Relaxed structures from a DFT study of the reaction O-H* + SiMe3Cl + NMe3 → O-SiMe3* + NMe3·HCl (first ligand exchange) on α-cristobalite SiO2(101) with 4.9 single silanols per nm²

They can include metastable forms and reference structures, such as a clean host or a free molecule. Learned potentials proposed many of the starting structures, and made any amorphous part.

A slab (C3H24O64Si33), relaxed in r2SCAN+rVV10 with the first 40 atoms held:
124
Lattice="12.8567 0 0 -2.0524 12.6918 0 0 0 27.5" pbc="T T F"
H 7.08 2.814 6
H 3.353 5.987 6
H -0.375 9.16 6
H 8.755 12.333 6
H 1.73 0.184 6.474
H 10.859 3.357 6.474
H 7.132 6.53 6.474
H 3.405 9.703 6.474
O 5.86 1.102 7.332
O 2.133 4.275 7.332
O 11.262 7.448 7.332
O 7.535 10.621 7.332
Si 6.589 2.542 7.355
Si 2.862 5.715 7.355
Si -0.866 8.888 7.355
Si 8.264 12.061 7.355
Si 2.254 0.294 7.843
O 9.266 0.518 7.774
Si 11.383 3.467 7.843
O 5.539 3.691 7.774
Si 7.656 6.64 7.843
O 1.812 6.864 7.774
Si 3.929 9.813 7.843
O 10.942 10.037 7.774
O 0 2.816 7.898
O 9.129 5.989 7.898
O 5.402 9.162 7.898
O 1.675 12.335 7.898
Si 5.232 0.017 8.345
O 2.383 1.84 8.29
Si 1.505 3.19 8.345
O 11.512 5.013 8.29
Si 10.634 6.363 8.345
O 7.785 8.186 8.29
Si 6.907 9.536 8.345
O 4.058 11.358 8.29
O 7.806 2.577 8.414
O 4.078 5.75 8.414
O 0.351 8.923 8.414
O 9.48 12.096 8.414
Si 10.774 11.237 8.848
Si 9.108 1.719 8.854
O 10.408 2.677 8.863
Si 5.379 4.894 8.853
O 6.681 5.848 8.863
Si 1.65 8.065 8.853
O 2.953 9.02 8.864
O -0.775 12.188 8.866
O 5.254 0.629 9.84
O 1.525 3.822 9.829
O 10.667 7.011 9.819
O 6.928 10.181 9.822
O 10.522 10.657 10.333
O 8.936 1.151 10.356
O 5.194 4.334 10.359
O 1.459 7.491 10.352
O 9.213 5.331 11.213
O 5.463 8.524 11.23
Si 4.604 0.4 11.299
O 0.101 2.137 11.256
Si 0.866 3.565 11.274
Si 9.989 6.752 11.253
Si 6.258 9.937 11.263
O 1.726 11.699 11.289
O 3.613 1.636 11.624
O -0.16 4.766 11.617
O 8.959 7.946 11.589
O 5.249 11.146 11.609
Si 9.407 1.365 11.892
Si 5.675 4.553 11.891
Si 1.927 7.702 11.889
Si 11.039 10.828 11.854
O -0.352 10.176 11.993
O 7.145 3.941 12.138
O 3.401 7.099 12.138
O 10.876 0.75 12.152
O 9.526 2.932 12.267
O 5.787 6.119 12.273
O 2.029 9.264 12.281
O -1.671 12.386 12.257
O 5.758 0.4 12.432
Si 12.432 1.089 12.386
O 2.027 3.597 12.401
Si 8.695 4.309 12.367
O 11.146 6.767 12.385
Si 4.944 7.492 12.373
O 7.421 9.935 12.387
Si 1.158 10.625 12.362
Si -0.391 5.905 12.746
Si 8.731 9.06 12.744
O 8.343 0.602 12.832
Si 3.367 2.764 12.758
O 4.625 3.774 12.844
O 0.88 6.902 12.832
O 10.011 10.048 12.832
Si 5.052 12.254 12.781
O 8.925 5.021 13.818
O 5.149 8.199 13.831
O 1.26 11.287 13.821
O -0.174 1.748 13.856
H 0.743 1.731 14.166
O 3.024 2.071 14.193
H 9.827 4.97 14.164
O -0.747 5.209 14.176
H 6.055 8.194 14.173
O 8.391 8.325 14.156
H 4.865 10.575 14.234
O 4.895 11.538 14.223
H 8.7 7.418 14.266
H -0.331 4.366 14.379
H 3.588 1.347 14.485
H 1.364 8.403 15.128
H -1.238 9.988 15.163
H 2.924 9.189 15.364
Si 1.072 10.845 15.416
H -1.247 11.71 15.54
C 1.879 9.19 15.683
C -0.753 10.761 15.765
H 2.907 12.377 16.022
H 3.385 0.418 16.419
C 1.906 12.178 16.412
H 1.854 8.916 16.741
H -0.947 10.529 16.815
H 2.016 11.873 17.456

A slab (C3H24O64Si33), relaxed in r2SCAN+rVV10 with the first 40 atoms held:
124
Lattice="12.8567 0 0 -2.0524 12.6918 0 0 0 27.5" pbc="T T F"
H 7.08 2.814 6
H 3.353 5.987 6
H -0.375 9.16 6
H 8.755 12.333 6
H 1.73 0.184 6.474
H 10.859 3.357 6.474
H 7.132 6.53 6.474
H 3.405 9.703 6.474
O 5.86 1.102 7.332
O 2.133 4.275 7.332
O 11.262 7.448 7.332
O 7.535 10.621 7.332
Si 6.589 2.542 7.355
Si 2.862 5.715 7.355
Si -0.866 8.888 7.355
Si 8.264 12.061 7.355
Si 2.254 0.295 7.843
O 9.267 0.518 7.773
Si 11.383 3.467 7.843
O 5.539 3.691 7.773
Si 7.656 6.64 7.843
O 1.812 6.864 7.773
Si 3.929 9.813 7.843
O 10.941 10.037 7.773
O 0 2.816 7.898
O 9.129 5.989 7.898
O 5.402 9.162 7.898
O 1.675 12.335 7.898
Si 5.232 0.017 8.345
O 2.383 1.84 8.29
Si 1.505 3.19 8.345
O 11.512 5.013 8.29
Si 10.634 6.363 8.345
O 7.785 8.186 8.29
Si 6.907 9.536 8.345
O 4.058 11.358 8.29
O 7.806 2.577 8.414
O 4.078 5.75 8.414
O 0.351 8.923 8.414
O 9.481 12.096 8.414
Si 9.107 1.721 8.85
O 10.408 2.677 8.863
Si 5.378 4.891 8.852
O 6.679 5.848 8.863
Si 1.65 8.064 8.854
O 2.952 9.02 8.864
Si 10.78 11.238 8.854
O -0.774 12.193 8.864
O 5.253 0.661 9.821
O 1.527 3.834 9.823
O 10.664 7.012 9.818
O 6.895 10.165 9.834
O 5.191 4.298 10.344
O 8.93 1.154 10.352
O 1.453 7.491 10.352
O 10.588 10.673 10.356
O 0.068 2.179 11.242
O 9.161 5.382 11.22
O 1.74 11.693 11.24
Si 4.575 0.42 11.259
Si 0.853 3.596 11.263
Si 9.973 6.784 11.251
O 5.444 8.555 11.321
Si 6.242 9.963 11.296
O 3.551 1.628 11.58
O -0.166 4.805 11.59
O 8.972 8.007 11.569
O 5.253 11.195 11.634
Si 9.399 1.401 11.881
Si 5.657 4.526 11.879
Si 1.922 7.696 11.89
Si 11.06 10.885 11.893
O 7.131 3.923 12.144
O 3.385 7.072 12.137
O -0.324 10.277 12.137
O 10.859 0.776 12.162
O 9.532 2.973 12.23
O 5.771 6.096 12.221
O 2.046 9.264 12.261
O -1.68 12.451 12.269
O 5.728 0.454 12.389
Si 12.41 1.144 12.386
O 2.011 3.615 12.395
Si 8.672 4.333 12.361
O 11.123 6.782 12.388
Si 4.927 7.461 12.409
O 7.428 9.982 12.398
Si 1.224 10.646 12.372
Si 3.333 2.745 12.736
Si -0.409 5.923 12.74
Si 8.741 9.105 12.741
O 8.328 0.661 12.837
O 4.604 3.74 12.828
O 0.857 6.924 12.835
O 10.011 10.102 12.845
Si 5.022 12.328 12.771
O -0.209 1.831 13.846
O 8.905 5.02 13.823
O 1.456 11.33 13.837
O 5.103 8.039 13.913
O 2.994 2.004 14.148
O 8.412 8.343 14.142
H 0.699 1.794 14.177
H 9.814 4.988 14.154
O -0.764 5.191 14.152
H 8.709 7.43 14.234
H 6.009 8.183 14.213
H 2.34 11.208 14.208
O 4.77 11.654 14.206
H 3.343 1.113 14.269
H -0.391 4.316 14.306
H 7.728 11.909 15.015
H 7.325 10.247 15.453
H 7.789 1.513 15.708
C 7.177 11.292 15.73
Si 5.38 11.759 15.756
C 7.211 0.825 16.329
H 6.163 1.133 16.282
H 4.376 9.577 16.301
H 7.632 11.439 16.713
C 4.361 10.57 16.756
H 3.319 10.893 16.824
H 7.545 0.95 17.361
H 4.74 10.479 17.776

A molecule (C3ClH10N), relaxed in r2SCAN+rVV10:
15
C3ClH10N
H 0.009 1.037 -0.809
Cl 0.022 2.314 -1.814
C -1.306 -0.555 -0.244
N 0.001 0.094 -0.072
C 0.187 0.623 1.286
C 1.112 -0.77 -0.492
H -2.086 0.163 0.003
H -1.415 -0.846 -1.287
H -1.387 -1.433 0.4
H 1.131 1.162 1.322
H 0.191 -0.188 2.018
H -0.622 1.318 1.503
H 0.956 -1.057 -1.53
H 1.168 -1.66 0.139
H 2.039 -0.203 -0.421
